Relaxed structures from a DFT study of these cases:
- Cu on Ga's site with added H near the interface of amorphous Al2O3 on amorphous InGaZnO4
- Cu on Ga's site near the interface of amorphous Al2O3 on amorphous InGaZnO4

They can include metastable forms and reference structures, such as a clean host or a free molecule. Learned potentials proposed many of the starting structures, and made any amorphous part.

A periodic cell (Al52CuGa19HIn20O158Zn20, charge +3), relaxed in r2SCAN:
271
Lattice="11 0 0 0 11 0 0 0 25.6374" pbc="T T T"
O 0.257 9.892 0.248
Ga 8.293 3.687 0.305
O 7.564 9.432 0.255
In 2.551 3.881 0.479
Zn 6.912 0.204 0.64
Zn 3.517 0.508 0.627
O 5.716 7.155 0.736
Ga 5.667 5.221 1.007
O 8.977 5.24 1.129
In 10.934 6.097 1.071
In 3.52 7.43 1.084
O 1.362 7.681 1.121
In 9.411 9.035 1.052
O 5.82 3.11 1.173
O 3.826 5.312 1.315
O 9.077 2.564 1.577
O 3.313 9.802 1.551
O 3.087 2.143 1.657
Zn 10.972 2.869 1.663
O 0.409 0.94 1.764
Zn 1.454 9.595 1.827
O 0.917 4.47 2.166
O 5.816 0.16 2.377
O 9.742 7.465 2.495
Ga 5.712 2.003 2.571
O 8.813 10.472 2.553
O 6.391 5.358 2.767
Zn 8.573 5.703 2.995
Ga 10.391 0.223 3.097
O 4.238 7.694 3.056
Ga 2.763 1.94 3.435
Zn 8.741 2.756 3.428
In 4.247 9.853 3.409
O 0.467 9.688 3.533
O 7.084 1.971 3.842
O 1.251 6.758 3.797
In 6.14 7.208 3.82
O 4.534 2.553 3.935
Zn 4.952 4.566 3.86
Ga 1.426 4.894 3.911
Ga 10.842 7.914 3.912
O 2.909 0.309 4.23
In 7.351 10.858 4.162
O 9.388 4.328 4.295
O 1.605 2.983 4.357
O 10.07 1.392 4.484
O 6 9.258 4.506
O 3.24 5.084 4.577
Zn 3.071 7.058 4.561
O 7.958 6.715 4.744
Zn 1.669 10.041 5.087
O 3.14 8.839 5.279
Zn 10.895 3.099 5.414
O 6.18 4.087 5.406
Ga 5.65 2.304 5.51
O 8.642 10.078 5.622
O 5.188 6.765 5.693
O 10.525 8.07 5.696
O 0.779 4.886 5.82
O 6.435 0.762 6.005
In 8.248 4.736 5.98
In 8.503 8.102 6.349
In 2.669 4.008 6.382
In 4.936 8.661 6.383
In 9.812 0.581 6.45
Zn 0.027 6.427 6.614
O 4.119 2.395 6.786
O 0.811 10.637 6.757
O 9.582 2.816 6.928
Zn 5.581 5.303 6.888
Zn 2.438 0.936 7.086
O 1.354 2.523 7.164
O 9.113 6.227 7.303
O 4.419 10.33 7.472
O 6.794 8.65 7.574
O 3.8 5.17 7.704
O 1.328 7.395 7.696
O 7.142 4.279 7.777
In 6.634 10.767 7.831
Ga 0.665 9.091 7.921
O 8.575 0.601 8.12
Ga 4.428 2.252 8.633
In 0 3.157 8.631
In 7.946 2.583 8.669
O 9.966 9.108 8.697
O 6.05 1.535 8.957
Zn 8.17 5.588 9.003
Ga 3.515 10.066 9.041
O 3.142 0.962 9.067
Zn 1.7 6.231 9.133
O 6.105 6.182 9.224
O 1.723 9.77 9.296
Ga 4.536 5.319 9.394
O 9.3 3.962 9.619
O 1.459 4.266 9.707
O 4.423 8.667 9.737
O 10.778 1.393 9.814
In 6.49 8.139 9.861
O 4.198 3.532 9.954
O 7.069 10.15 10.024
Zn 1.418 0.529 10.079
In 9.205 10.925 10.055
Ga 9.961 8.031 10.224
O 3.307 6.323 10.341
O 8.355 7.112 10.34
O 0.317 6.865 10.436
O 8.103 1.658 10.696
Zn 6.372 0.791 10.906
Ga 2.544 3.33 10.903
Cu 3.471 7.977 11.128
O 9.924 9.486 11.425
H 3.227 5.398 11.487
O 2.169 1.649 11.609
In 9.431 2.963 11.63
O 3.103 9.658 11.775
In 0.971 5.806 12.029
O 5.125 1.369 12.215
O 2.995 4.669 12.182
Zn 7.965 6.365 12.186
O 5.681 7.871 12.166
O 0.222 3.82 12.314
O 5.913 6.407 12.37
O 8.39 4.575 12.469
Zn 3.598 0.352 12.554
O 2.584 7.295 12.559
O 10.155 1.209 12.836
Ga 0.943 1.411 13.047
Ga 9.709 9.152 13.239
Zn 4.571 5.221 13.293
O 8.263 7.974 13.276
Ga 2.116 9.023 13.252
O 0.403 8.389 13.644
Ga 5.916 2.132 13.67
O 7.735 2.225 13.791
Ga 6.556 8.542 13.769
O 1.926 10.945 13.765
O 5.92 3.982 13.856
O 0.186 5.77 13.911
O 6.298 10.288 14.041
Al 7.823 4.077 14.057
Al 0.07 4.041 14.214
O 1.122 2.614 14.352
O 9.569 10.102 14.775
In 9.259 1.189 14.852
O 9.454 3.662 14.908
Al 0.522 7.131 14.919
O 3.139 9.098 14.883
O 7.579 5.636 15.023
O 4.177 5.8 15.199
O 5.294 1.524 15.333
O 5.714 7.667 15.277
Al 3.752 7.559 15.54
O 2.062 6.807 15.637
Al 2.153 10.45 15.629
Al 6.196 10.994 15.628
Al 5.912 5.742 15.739
O 3.131 3.481 15.825
O 10.222 7.338 16.013
Al 1.474 2.558 16.115
O 0.715 4.314 16.072
Al 2.475 5.091 16.078
Al 8.593 6.596 16.222
O 7.792 0.401 16.257
O 2.356 1.045 16.268
O 8.158 8.392 16.339
Al 9.848 9.119 16.304
O 0.642 9.686 16.273
Al 4.631 2.816 16.414
O 10.617 1.899 16.528
Al 9.813 3.559 16.738
O 5.791 4.172 16.693
O 5.508 9.816 16.766
Al 6.531 8.316 16.925
O 8.945 5.133 17.218
O 8.085 2.823 17.309
O 6.758 6.452 17.306
O 3.974 7.701 17.361
Al 7.288 4.345 17.63
O 2.83 10.177 17.58
Al 7.884 1.168 17.829
O 2.543 5.272 17.84
O 4.361 2.004 17.933
Al 4.277 9.354 17.929
O 1.611 2.622 18.044
Al 1.083 9.636 17.993
Al 2.704 1.106 18.128
O 10.173 9.176 18.344
Al 2.736 6.905 18.411
O 10.374 3.536 18.515
O 1.391 8.011 18.537
Al 10.929 1.795 18.6
Al 1.182 4.332 18.649
O 6.484 0.526 18.686
O 9.352 0.825 18.743
O 6.685 8.528 18.712
O 0.954 0.221 18.772
O 0.149 5.787 18.851
Al 9.479 5.093 19.175
Al 7.203 6.816 19.151
O 8.958 6.907 19.241
Al 10.719 7.475 19.204
O 7.454 4.81 19.324
Al 5.149 1.547 19.489
Al 9.487 10.302 19.608
O 4.551 9.368 19.691
Al 6.388 9.988 19.843
O 3.385 0.904 19.853
O 3.451 6.753 19.995
O 0.476 1.902 20.397
O 1.876 4.256 20.352
O 5.953 6.421 20.364
O 6.017 2.831 20.458
O 8.023 10.152 20.502
Al 0.995 0.191 20.682
Al 6.167 4.649 20.804
Al 4.848 7.778 20.793
O 2.11 9.772 20.844
O 5.583 0.382 20.912
O 9.758 4.771 20.899
O 0.128 7.513 20.94
O 10.487 10.313 21.012
Al 3.776 10.522 20.963
Al 2.943 5.475 21.101
Al 1.275 2.99 21.465
O 6.207 8.806 21.48
O 4.384 4.587 21.66
Al 6.617 1.682 21.831
Al 0.033 5.827 21.773
Al 1.679 8.183 21.77
O 3.612 8.207 22.051
Al 7.616 9.622 22.147
O 8.29 2.337 22.24
O 1.786 6.274 22.167
O 7.214 4.85 22.304
Al 8.921 4.193 22.377
O 0.988 0.479 22.491
O 2.676 2.467 22.495
O 0.331 3.911 22.607
Al 10.622 10.233 22.835
O 3.864 10.938 22.765
Al 4.141 3.361 22.923
O 7.01 0.098 23.024
O 9.08 9.067 22.977
O 5.613 2.395 23.13
O 9.783 5.943 23.066
Al 2.449 0.854 23.293
O 0.782 8.866 23.262
Al 6.598 5.723 23.722
O 5.04 6.411 23.685
Al 4.144 7.875 23.672
Al 5.356 10.793 23.73
Al 9.267 7.453 23.752
Al 8.701 1.693 23.86
O 10.008 0.514 24.169
O 9.301 3.524 24.228
O 7.585 7.135 24.221
Al 0.091 3.884 24.32
O 5.362 9.094 24.267
O 4.049 3.429 24.693
O 2.818 8.014 24.783
O 2.111 0.511 24.943
Al 5.703 2.588 25.018
Al 1.038 8.385 24.999
O 6.683 4.552 25.106
O 5.192 0.763 25.226
O 7.496 1.906 25.171
O 1.01 5.106 25.168
O 10.267 7.641 25.204
Al 6.542 8.174 25.228
O 0.582 2.554 25.372
Al 0.418 0.719 25.508

A periodic cell (Al52CuGa19HIn20O158Zn20, charge +3), relaxed in r2SCAN:
271
Lattice="11 0 0 0 11 0 0 0 25.6374" pbc="T T T"
O 0.251 9.864 0.236
Ga 8.297 3.658 0.287
O 7.545 9.403 0.258
In 2.552 3.842 0.499
Zn 3.514 0.488 0.637
Zn 6.897 0.171 0.657
O 5.701 7.135 0.752
Ga 5.663 5.202 1.018
In 9.4 9.015 1.026
O 8.978 5.216 1.105
In 10.936 6.061 1.056
In 3.516 7.399 1.107
O 1.359 7.657 1.136
O 5.796 3.097 1.176
O 3.821 5.281 1.342
O 9.076 2.555 1.581
O 3.061 2.092 1.712
Zn 10.975 2.834 1.658
O 3.291 9.838 1.654
O 0.394 0.903 1.755
Zn 1.433 9.588 1.81
O 0.925 4.432 2.186
O 5.803 0.138 2.42
O 9.728 7.429 2.464
O 8.798 10.453 2.531
Ga 5.697 1.984 2.564
O 6.401 5.366 2.786
Zn 8.537 5.711 2.944
Ga 10.371 0.202 3.096
O 4.228 7.673 3.085
Zn 8.739 2.764 3.426
Ga 2.775 1.916 3.497
O 0.459 9.661 3.517
In 4.201 9.843 3.505
O 7.079 1.988 3.831
O 1.258 6.708 3.815
O 4.547 2.553 3.934
Zn 4.98 4.553 3.905
Ga 1.462 4.863 3.927
In 6.104 7.196 3.889
Ga 10.838 7.867 3.86
In 7.358 10.842 4.157
O 9.398 4.354 4.292
O 1.609 2.973 4.413
O 2.875 0.352 4.497
O 10.064 1.397 4.46
O 3.258 5.059 4.624
Zn 3.076 7.024 4.59
O 5.977 9.252 4.553
O 7.958 6.771 4.749
Zn 1.53 9.848 5.17
Zn 10.829 3.151 5.334
O 3.132 8.814 5.281
O 6.223 4.132 5.437
Ga 5.764 2.326 5.48
O 10.583 8.057 5.638
O 8.732 10.088 5.554
O 5.151 6.744 5.806
O 0.829 4.85 5.936
In 8.247 4.894 5.931
O 6.513 0.754 5.973
In 2.71 3.894 6.388
In 8.567 8.179 6.356
In 4.934 8.67 6.44
In 9.894 0.565 6.47
Zn 2.851 0.855 6.558
Zn 0.121 6.481 6.622
O 4.238 2.313 6.67
O 0.788 10.554 6.809
O 9.751 2.742 6.936
Zn 5.667 5.342 7.057
O 1.64 2.317 7.32
O 9.185 6.333 7.285
O 4.306 10.437 7.337
O 6.798 8.754 7.558
O 7.322 4.374 7.766
O 1.354 7.456 7.79
O 4.053 4.578 7.9
In 6.627 10.887 7.851
O 8.61 0.597 8.116
Ga 0.727 9.161 8.094
Ga 4.439 2.54 8.596
In 8.063 2.623 8.616
In 0.139 3.166 8.568
O 10.006 9.131 8.791
O 6.091 1.744 8.854
Zn 8.332 5.627 8.988
Ga 3.614 10.252 9.018
O 6.013 6.258 9.092
Zn 1.589 6.214 9.203
O 3.442 1.079 9.307
O 1.813 9.94 9.421
O 9.425 4.005 9.559
Ga 4.549 5.318 9.593
O 4.406 8.725 9.638
O 1.552 4.26 9.725
Zn 1.552 0.903 9.792
O 10.774 1.441 9.79
In 6.49 8.2 9.791
O 6.977 10.257 9.992
In 9.206 10.968 10.091
O 4.349 3.565 10.236
O 3.235 6.385 10.275
O 8.323 7.132 10.305
Ga 9.953 8.035 10.305
O 0.301 6.869 10.56
O 8.105 1.723 10.655
Zn 6.303 1 10.838
H 2.317 9.832 10.977
Ga 2.652 3.403 11.055
Cu 3.527 7.981 11.074
O 9.869 9.504 11.465
O 2.127 1.677 11.619
In 9.456 3.013 11.564
O 3.011 9.716 11.697
In 1.161 5.758 12.064
O 5.663 7.92 12.095
Zn 7.939 6.383 12.167
O 5.108 1.439 12.271
O 0.184 3.792 12.336
O 5.862 6.449 12.277
O 8.335 4.584 12.406
O 2.821 4.518 12.473
Zn 3.51 0.537 12.604
O 2.706 7.355 12.566
O 10.076 1.19 12.807
Ga 0.862 1.427 12.997
Zn 4.386 5.339 13.084
O 8.232 7.974 13.258
Ga 2.103 9.007 13.318
Ga 9.684 9.153 13.272
O 0.393 8.376 13.648
Ga 5.85 2.268 13.72
O 1.911 10.931 13.746
O 7.662 2.298 13.807
Ga 6.528 8.533 13.773
O 5.867 4.17 13.922
O 0.218 5.762 13.895
Al 7.891 4.104 14.031
O 6.264 10.272 14.033
Al 0.089 4.03 14.204
O 1.052 2.54 14.375
In 9.223 1.215 14.834
O 9.552 10.117 14.792
O 9.466 3.648 14.892
Al 0.488 7.109 14.935
O 3.151 9.098 14.893
O 7.615 5.622 15.011
O 4.07 5.78 15.111
O 5.692 7.577 15.223
O 5.256 1.538 15.335
Al 5.837 5.486 15.382
Al 3.749 7.527 15.54
Al 2.142 10.442 15.646
Al 6.17 10.988 15.613
O 2.025 6.836 15.68
O 3.099 3.456 15.837
Al 2.459 5.085 16.045
O 10.175 7.342 16.006
Al 1.45 2.542 16.119
O 0.709 4.304 16.057
O 7.756 0.445 16.236
O 2.342 1.032 16.282
Al 8.54 6.601 16.259
O 8.109 8.409 16.323
Al 9.812 9.117 16.313
O 0.63 9.674 16.27
Al 4.588 2.804 16.444
O 10.582 1.894 16.549
Al 9.786 3.557 16.743
O 5.747 4.172 16.653
O 5.494 9.776 16.731
Al 6.48 8.228 16.902
O 8.974 5.137 17.222
O 8.04 2.87 17.306
O 6.842 6.42 17.337
O 3.986 7.681 17.359
Al 7.25 4.441 17.589
O 2.821 10.158 17.586
Al 7.855 1.205 17.816
O 2.529 5.258 17.822
Al 4.279 9.34 17.922
O 4.336 1.994 17.957
O 1.591 2.605 18.049
Al 1.068 9.618 17.989
Al 2.68 1.091 18.142
O 10.157 9.169 18.339
Al 2.728 6.888 18.393
O 10.364 3.528 18.521
O 1.382 8 18.545
Al 10.906 1.786 18.594
Al 1.175 4.321 18.643
O 6.464 0.522 18.678
O 9.319 0.829 18.739
O 6.645 8.513 18.702
O 0.935 0.203 18.774
O 0.148 5.775 18.876
Al 9.466 5.076 19.173
Al 7.206 6.816 19.155
Al 10.711 7.462 19.214
O 7.447 4.796 19.325
O 8.959 6.902 19.272
Al 5.134 1.536 19.499
Al 9.471 10.303 19.597
O 4.535 9.362 19.692
Al 6.376 9.978 19.825
O 3.364 0.891 19.87
O 3.444 6.739 19.985
O 1.882 4.232 20.345
O 0.463 1.883 20.401
O 5.952 6.413 20.374
O 6.001 2.82 20.47
O 8.009 10.132 20.492
Al 0.985 0.174 20.681
Al 6.176 4.64 20.793
Al 4.839 7.766 20.782
O 5.578 0.37 20.916
O 9.75 4.75 20.902
O 2.101 9.755 20.855
O 0.118 7.505 20.952
O 10.47 10.303 21.008
Al 3.766 10.506 20.965
Al 2.941 5.458 21.093
Al 1.276 2.972 21.455
O 6.191 8.797 21.488
O 4.38 4.58 21.677
Al 6.604 1.673 21.828
Al 0.024 5.809 21.762
Al 1.675 8.16 21.765
O 3.604 8.175 22.056
Al 7.609 9.605 22.137
O 8.278 2.317 22.241
O 1.779 6.251 22.161
O 7.21 4.829 22.31
Al 8.917 4.169 22.374
O 0.979 0.453 22.499
O 2.67 2.443 22.499
O 0.333 3.887 22.604
Al 10.616 10.205 22.827
O 3.861 10.916 22.772
Al 4.131 3.343 22.926
O 7.016 0.084 23.032
O 9.071 9.043 22.975
O 5.603 2.371 23.142
O 9.784 5.916 23.071
Al 2.443 0.83 23.294
O 0.78 8.841 23.265
Al 6.592 5.7 23.724
O 5.038 6.4 23.728
Al 9.262 7.427 23.746
Al 4.137 7.861 23.678
Al 5.356 10.776 23.732
Al 8.679 1.651 23.853
O 9.997 0.486 24.174
O 9.303 3.491 24.227
O 7.584 7.108 24.231
Al 0.094 3.856 24.313
O 5.354 9.079 24.274
O 4.035 3.398 24.704
O 2.823 8.014 24.811
O 2.114 0.484 24.951
Al 5.698 2.569 25.021
Al 1.036 8.361 24.995
O 6.676 4.529 25.113
O 5.189 0.737 25.243
O 7.489 1.885 25.18
O 1.017 5.071 25.174
O 10.268 7.613 25.2
Al 6.525 8.142 25.226
O 0.588 2.528 25.373
Al 0.411 0.693 25.497

A periodic cell (Al52CuGa19HIn20O158Zn20, charge +2, net moment 1 μB), relaxed in r2SCAN:
271
Lattice="11 0 0 0 11 0 0 0 25.6374" pbc="T T T"
O 7.593 9.486 0.237
Ga 8.304 3.739 0.32
O 0.285 9.92 0.263
In 2.586 3.939 0.509
Zn 6.946 0.253 0.663
Zn 3.559 0.513 0.65
O 5.713 7.193 0.685
Ga 5.707 5.304 1.098
O 8.989 5.309 1.099
In 10.96 6.135 1.147
In 3.578 7.495 1.099
O 1.393 7.714 1.147
In 9.423 9.081 1.076
O 5.878 3.213 1.202
O 3.854 5.37 1.351
O 3.111 2.174 1.625
O 9.076 2.636 1.62
Zn 10.977 2.884 1.64
O 3.373 9.791 1.588
O 0.431 0.97 1.765
Zn 1.495 9.639 1.842
O 0.941 4.454 2.176
O 5.862 0.257 2.358
O 8.832 10.568 2.519
Ga 5.822 2.082 2.586
O 9.663 7.518 2.55
O 6.407 5.54 2.897
Zn 8.461 5.797 2.945
Ga 10.405 0.287 3.113
O 4.3 7.679 3.126
Ga 2.858 1.962 3.407
Zn 8.84 2.834 3.51
O 0.438 9.709 3.506
In 4.329 9.854 3.469
O 1.095 6.697 3.733
O 7.155 2.051 3.886
O 4.6 2.637 3.901
Ga 1.372 4.851 3.945
Zn 4.999 4.642 3.955
Ga 10.775 7.963 3.963
O 2.945 0.307 4.146
O 9.356 4.511 4.245
In 7.414 10.874 4.167
Zn 2.897 7.109 4.334
In 6.025 7.288 4.346
O 1.684 2.969 4.36
O 10.117 1.435 4.527
O 6.061 9.346 4.468
O 3.233 5.161 4.583
O 7.928 6.87 5.041
Zn 1.65 10.138 5.022
O 3.001 8.798 5.229
Ga 5.717 2.34 5.5
O 8.798 10.04 5.544
Zn 0.092 2.913 5.6
O 6.137 4.166 5.572
O 10.719 8.105 5.774
O 0.845 4.83 5.861
In 8.3 4.962 5.942
O 6.541 0.797 5.977
O 5.063 6.798 6.221
In 2.771 3.902 6.279
In 9.802 0.503 6.56
O 4.109 2.223 6.6
In 8.719 8.204 6.612
Zn 0.318 6.47 6.658
O 0.883 10.698 6.737
O 9.71 2.601 7.036
In 3.865 8.232 7.055
Zn 2.69 0.788 7.155
O 1.479 2.446 7.154
Zn 5.679 5.281 7.308
O 9.464 6.241 7.351
O 4.131 10.26 7.521
O 1.768 7.565 7.65
In 6.324 10.752 7.73
O 7.459 4.447 7.788
O 7.017 8.727 7.78
Ga 0.821 9.202 7.836
O 3.931 4.427 8.019
O 8.392 0.397 8.191
Ga 4.33 2.555 8.521
In 8.055 2.554 8.467
O 10.111 8.925 8.484
O 6.05 1.895 8.612
In 0.227 2.985 8.735
Zn 8.636 5.489 8.982
O 3.248 1.085 9.164
O 5.811 5.922 9.326
O 10.888 1.055 9.437
O 4.162 8.218 9.36
O 1.884 9.634 9.377
Ga 3.877 10.153 9.485
O 9.47 3.818 9.627
Zn 2.071 7.503 9.612
In 6.353 7.911 9.552
Ga 4.254 5.118 9.795
O 5.739 10.446 9.857
O 1.624 3.826 10.023
In 9.249 0.026 10.076
Zn 1.532 0.399 10.075
Ga 9.97 7.968 10.077
O 8.385 7.01 10.171
O 4.418 3.321 10.347
Zn 6.043 1.369 10.515
O 8.014 1.652 10.598
O 3.047 6.143 10.711
O 0.433 7.026 10.659
Ga 2.81 2.876 11.186
O 9.695 9.409 11.215
Cu 3.825 7.776 11.423
In 1.143 5.196 11.601
O 6.26 8.551 11.572
O 2.04 1.303 11.667
In 9.066 3.069 11.651
O 3.64 9.731 11.657
Zn 8.102 6.612 12.114
O 5.332 1.212 12.259
Zn 5.451 10.28 12.275
O 10.893 3.515 12.35
O 8.185 4.769 12.446
H 0.524 7.909 12.386
O 6.2 7.385 12.51
O 2.71 4.048 12.599
O 10.123 0.522 12.797
Ga 0.87 1.157 13.044
Ga 9.844 9.542 13.129
O 0.496 8.386 13.248
O 3.305 7.625 13.264
O 8.614 8.061 13.348
Ga 2.738 9.408 13.278
O 0.411 5.68 13.54
Ga 6.07 2.062 13.652
O 7.933 2.295 13.677
Zn 4.067 4.415 13.786
O 5.913 3.886 13.88
O 1.672 10.738 13.935
Al 0.032 4.017 14.129
Al 7.772 4.193 14.061
Ga 6.932 8.332 14.053
O 6.386 10.102 14.066
O 0.729 2.352 14.389
Al 0.612 7.061 14.562
In 9.37 1.137 14.881
O 9.404 3.905 14.943
O 9.627 10.05 14.895
O 7.48 5.719 15.023
O 3.389 9.363 15.101
Al 3.724 7.583 15.184
O 5.37 1.478 15.308
O 4.16 5.771 15.252
O 5.757 7.641 15.366
O 2.04 6.86 15.519
Al 6.208 10.931 15.642
O 3.165 3.474 15.666
O 10.308 7.278 15.704
Al 2.115 10.459 15.7
O 0.793 4.33 15.883
Al 5.839 5.798 15.857
Al 2.468 5.147 16.025
Al 8.737 6.524 16.049
Al 1.4 2.564 16.067
O 7.792 0.457 16.214
O 2.302 1.079 16.288
Al 9.948 8.997 16.299
Al 4.647 2.778 16.375
O 8.204 8.241 16.355
O 0.684 9.605 16.359
O 10.522 1.964 16.576
O 5.769 4.154 16.69
Al 9.685 3.589 16.76
O 5.615 9.789 16.835
Al 6.558 8.234 17.017
O 8.911 5.206 17.231
O 8.025 2.89 17.335
O 3.951 7.707 17.291
O 6.624 6.384 17.459
Al 7.228 4.439 17.679
O 2.826 10.25 17.67
Al 7.869 1.208 17.809
O 2.503 5.291 17.789
O 4.336 2.021 17.912
Al 4.252 9.339 17.855
O 1.576 2.672 18.011
Al 2.679 1.139 18.136
Al 1.109 9.636 18.074
Al 2.774 6.924 18.367
O 10.175 9.14 18.377
O 10.339 3.58 18.511
Al 10.894 1.835 18.611
O 1.413 8.008 18.608
O 6.48 0.568 18.673
O 9.328 0.844 18.737
Al 1.182 4.366 18.662
O 0.91 0.258 18.785
O 6.781 8.528 18.768
O 0.137 5.803 18.867
Al 9.476 5.107 19.244
Al 7.23 6.819 19.232
Al 10.731 7.481 19.273
O 7.488 4.81 19.39
O 8.976 6.903 19.358
Al 5.138 1.572 19.482
O 4.57 9.38 19.645
Al 9.481 10.317 19.606
Al 6.39 10.011 19.831
O 3.368 0.956 19.866
O 3.49 6.751 19.964
O 1.904 4.281 20.344
O 0.475 1.956 20.406
O 5.97 6.434 20.424
O 6.011 2.85 20.463
O 8.019 10.209 20.513
Al 0.989 0.235 20.691
Al 6.164 4.662 20.845
Al 4.856 7.805 20.78
O 2.103 9.809 20.831
O 5.574 0.402 20.896
Al 3.782 10.54 20.943
O 9.8 4.754 20.955
O 0.137 7.522 20.998
O 10.485 10.346 21.015
Al 2.97 5.505 21.096
Al 1.308 3.026 21.475
O 6.208 8.84 21.477
O 4.391 4.595 21.667
Al 6.617 1.698 21.834
Al 0.072 5.827 21.837
Al 1.691 8.215 21.782
O 3.617 8.258 22.032
Al 7.616 9.651 22.148
O 1.833 6.31 22.174
O 8.289 2.365 22.25
O 7.213 4.875 22.338
Al 8.902 4.222 22.41
O 0.992 0.51 22.499
O 2.699 2.477 22.5
O 0.442 3.991 22.642
Al 10.623 10.258 22.843
O 3.874 10.959 22.759
Al 4.15 3.383 22.939
O 7.007 0.131 23.018
O 9.086 9.096 22.979
O 5.625 2.425 23.139
O 9.798 5.969 23.102
Al 2.462 0.868 23.299
O 0.793 8.899 23.277
O 5.04 6.456 23.63
Al 6.593 5.774 23.744
Al 4.152 7.921 23.662
Al 5.361 10.843 23.74
Al 9.282 7.487 23.777
Al 8.719 1.73 23.87
O 10.015 0.536 24.177
O 9.33 3.553 24.217
O 7.59 7.186 24.218
Al 0.118 3.929 24.34
O 5.368 9.141 24.267
O 4.07 3.48 24.705
O 2.833 8.051 24.787
O 2.143 0.523 24.954
Al 5.725 2.655 25.037
Al 1.055 8.412 25.02
O 6.698 4.615 25.126
O 5.212 0.819 25.233
O 7.517 1.963 25.181
O 1.019 5.145 25.217
O 10.282 7.678 25.235
Al 6.561 8.235 25.226
O 0.592 2.572 25.359
Al 0.447 0.742 25.513
